Relaxed structures: MgTl2SnTe4

One point defect at a time was put into MgTl2SnTe4: Sn vacancy; Sn interstitial. The perfect cell has 32 atoms. Its lattice was held, and the atoms relaxed.

MgTl2SnTe4 (I-42m), relaxed in HSE06:
{"group": "I-42m", "cell": {"a": 8.642, "c": 7.21}, "sites": [["Mg", "2a", 0, 0, 0], ["Sn", "2b", 0, 0, 0.5], ["Te", "8i", 0.1757, 0.1757, 0.2575], ["Tl", "4c", 0, 0.5, 0]]}

MgTl2SnTe4 (I-42m), relaxed in PBEsol:
{"group": "I-42m", "cell": {"a": 8.391, "c": 7.092}, "sites": [["Mg", "2a", 0, 0, 0], ["Sn", "2b", 0, 0, 0.5], ["Te", "8i", 0.1838, 0.1838, 0.2551], ["Tl", "4c", 0, 0.5, 0]]}

A neutral Sn vacancy in MgTl2SnTe4 (I-42m), 32-atom cell, relaxed in HSE06:
31
Lattice="0 -8.6422 -7.2096 0 -8.6422 7.2096 -8.6422 0 -7.2096" pbc="T T T"
Tl -8.503 -12.776 -10.797
Te -5.785 -11.37 -8.909
Tl -8.565 -13.051 -7.238
Sn -4.252 -12.896 -7.178
Tl -3.998 -8.455 -7.164
Tl -8.453 -4 -7.164
Mg -8.504 -17.148 -7.137
Te -2.7 -11.344 -5.49
Te -1.462 -6.863 -5.486
Te -5.741 -5.743 -5.479
Te -6.861 -1.464 -5.486
Te -5.772 -14.416 -5.419
Te -7.08 -10.141 -5.188
Te -0.247 -8.891 -3.781
Tl -8.639 -12.874 -3.594
Mg -4.204 -12.848 -3.627
Tl -4.132 -8.504 -3.588
Sn -8.528 -8.53 -3.469
Mg -4.328 -4.33 -3.496
Te -2.742 -14.393 -1.767
Te -5.749 -11.386 -1.767
Te -6.978 -6.98 -1.802
Te -1.664 -10.308 -1.681
Te -2.726 -5.787 -1.699
Te -1.418 -1.42 -1.744
Sn -4.203 -12.848 0.013
Tl -4.407 -8.566 -0.028
Mg -0.792 -9.436 0.702
Te -2.749 -11.393 1.924
Te -1.497 -7.081 2.021
Tl -4.23 -8.641 3.616

A neutral Sn vacancy in MgTl2SnTe4 (I-42m), 32-atom cell, relaxed in PBEsol:
31
Lattice="0 -8.3913 -7.0922 0 -8.3913 7.0922 -8.3913 0 -7.0922" pbc="T T T"
Te -5.684 -10.962 -8.77
Tl -8.318 -12.626 -7.099
Tl -3.975 -8.243 -7.07
Tl -8.241 -3.977 -7.07
Mg -8.289 -16.682 -7.006
Sn -4.102 -12.496 -7.049
Te -2.511 -10.904 -5.39
Te -1.496 -6.618 -5.388
Te -5.666 -5.668 -5.402
Te -6.616 -1.498 -5.388
Te -5.658 -14.051 -5.314
Te -6.755 -9.867 -5.155
Te -0.224 -8.617 -3.656
Mg -4.052 -12.446 -3.575
Tl -8.36 -12.511 -3.53
Tl -4.055 -8.236 -3.546
Tl -8.234 -4.057 -3.546
Sn -8.246 -8.248 -3.429
Mg -4.255 -4.256 -3.424
Te -2.596 -14.043 -1.762
Te -5.65 -10.99 -1.762
Te -1.438 -1.44 -1.761
Te -1.688 -10.081 -1.66
Te -6.707 -6.709 -1.709
Te -2.569 -5.686 -1.678
Sn -4.077 -12.47 0.021
Tl -4.233 -8.32 -0.007
Mg -0.729 -9.122 0.66
Te -1.474 -6.757 1.937
Te -2.629 -11.022 1.978
Tl -4.118 -8.362 3.563

A neutral Sn vacancy in MgTl2SnTe4 (I-42m), 32-atom cell, relaxed in r2SCAN:
31
Lattice="0 -8.6631 -7.2121 0 -8.6631 7.2121 -8.6631 0 -7.2121" pbc="T T T"
Tl -8.515 -12.798 -10.807
Te -5.799 -11.39 -8.917
Tl -8.586 -13.089 -7.249
Sn -4.261 -12.926 -7.178
Tl -4.024 -8.49 -7.168
Tl -8.488 -4.026 -7.168
Mg -8.533 -17.198 -7.132
Te -2.706 -11.371 -5.476
Te -1.466 -6.873 -5.495
Te -5.766 -5.768 -5.468
Te -6.871 -1.467 -5.495
Te -5.79 -14.455 -5.413
Te -7.087 -10.159 -5.206
Te -0.214 -8.879 -3.749
Tl -8.657 -12.912 -3.605
Mg -4.222 -12.887 -3.627
Tl -4.133 -8.517 -3.594
Sn -8.544 -8.546 -3.474
Mg -4.336 -4.338 -3.498
Te -2.755 -14.436 -1.775
Te -5.771 -11.42 -1.775
Te -6.997 -6.999 -1.789
Te -1.655 -10.32 -1.677
Te -2.725 -5.801 -1.705
Te -1.422 -1.424 -1.743
Sn -4.224 -12.889 0.016
Tl -4.424 -8.588 -0.037
Mg -0.799 -9.464 0.718
Te -2.753 -11.418 1.933
Te -1.494 -7.089 2.006
Tl -4.247 -8.659 3.607

A neutral Sn interstitial in MgTl2SnTe4 (I-42m), 32-atom cell, relaxed in HSE06:
33
Lattice="0 -8.6422 -7.2096 0 -8.6422 7.2096 -8.6422 0 -7.2096" pbc="T T T"
Sn -8.526 -8.63 -10.874
Tl -8.403 -12.886 -10.657
Te -7.09 -7.023 -9.066
Te -5.724 -11.371 -8.872
Sn -7.899 -1.688 -7.62
Sn -4.214 -12.899 -7.155
Sn -4.79 -4.563 -7.227
Tl -4.749 -8.588 -7.011
Tl -8.51 -4.84 -6.968
Te -2.633 -11.357 -5.489
Te -7.196 -10.175 -5.508
Te -5.804 -14.38 -5.438
Te -1.484 -6.982 -5.204
Te -6.638 -1.586 -4.884
Te -6.054 -6.102 -4.804
Mg -4.19 -12.869 -3.724
Sn -8.617 -8.611 -3.725
Tl -4.25 -16.813 -3.579
Mg -4.287 -4.314 -3.566
Tl -8.514 -12.84 -3.53
Tl -4.112 -8.409 -3.515
Te -1.855 -1.449 -2.253
Te -5.616 -11.07 -2.079
Te -1.465 -10.13 -1.936
Te -2.691 -14.288 -1.844
Te -2.679 -5.768 -1.681
Te -7.344 -7.517 -1.485
Mg -1.403 -16.427 -0.651
Mg -0.042 -8.612 -0.097
Tl -0.174 -12.771 0.038
Tl -4.12 -8.829 0.079
Te -2.97 -11.607 1.583
Te -1.517 -7.082 1.765

A neutral Sn interstitial in MgTl2SnTe4 (I-42m), 32-atom cell, relaxed in PBEsol:
33
Lattice="0 -8.3913 -7.0922 0 -8.3913 7.0922 -8.3913 0 -7.0922" pbc="T T T"
Sn -8.248 -8.394 -10.714
Tl -8.266 -12.404 -10.609
Te -6.81 -6.704 -8.9
Te -5.624 -10.984 -8.745
Sn -7.832 -1.582 -7.302
Mg -8.382 -8.367 -7.188
Sn -4.636 -4.564 -7.157
Sn -4.1 -12.55 -7.04
Tl -4.545 -8.292 -6.933
Tl -8.304 -4.671 -6.861
Te -5.707 -14.116 -5.358
Te -2.548 -10.916 -5.38
Te -6.83 -9.947 -5.442
Te -1.563 -6.72 -5.119
Te -6.205 -1.579 -4.806
Te -5.95 -6.012 -4.746
Mg -4.178 -12.465 -3.696
Sn -8.205 -8.28 -3.647
Tl -8.269 -12.467 -3.53
Mg -4.177 -4.209 -3.514
Tl -4.08 -16.309 -3.402
Tl -4.017 -8.265 -3.428
Te -1.756 -1.535 -2.292
Te -2.475 -13.755 -1.92
Te -5.624 -10.828 -1.926
Te -1.469 -9.918 -1.858
Te -2.53 -5.662 -1.693
Te -7.087 -7.165 -1.312
Mg -1.456 -15.992 -0.657
Tl -4.045 -8.475 0.021
Tl -0.069 -12.46 0.063
Te -2.903 -11.241 1.516
Te -1.545 -6.871 1.729

A neutral Sn interstitial in MgTl2SnTe4 (I-42m), 32-atom cell, relaxed in r2SCAN:
33
Lattice="0 -8.6631 -7.2121 0 -8.6631 7.2121 -8.6631 0 -7.2121" pbc="T T T"
Sn -8.552 -8.634 -10.868
Tl -8.435 -12.919 -10.666
Te -7.099 -7.026 -9.051
Te -5.747 -11.395 -8.884
Sn -7.91 -1.696 -7.632
Sn -4.237 -12.932 -7.158
Sn -4.774 -4.584 -7.223
Tl -4.74 -8.619 -7.007
Tl -8.549 -4.823 -6.972
Te -2.648 -11.385 -5.484
Te -7.214 -10.209 -5.512
Te -5.831 -14.423 -5.436
Te -1.503 -6.993 -5.216
Te -6.675 -1.588 -4.894
Te -6.052 -6.094 -4.806
Mg -4.202 -12.914 -3.728
Sn -8.649 -8.638 -3.729
Tl -4.271 -16.873 -3.588
Mg -4.29 -4.314 -3.561
Tl -8.547 -12.879 -3.538
Tl -4.131 -8.441 -3.516
Te -1.871 -1.446 -2.231
Te -5.614 -11.124 -2.071
Te -2.698 -14.34 -1.856
Te -1.469 -10.147 -1.919
Te -2.693 -5.783 -1.689
Te -7.338 -7.522 -1.495
Mg -1.372 -16.456 -0.655
Mg -0.028 -8.628 -0.094
Tl -0.169 -12.801 0.03
Tl -4.135 -8.848 0.08
Te -2.962 -11.631 1.59
Te -1.529 -7.105 1.751
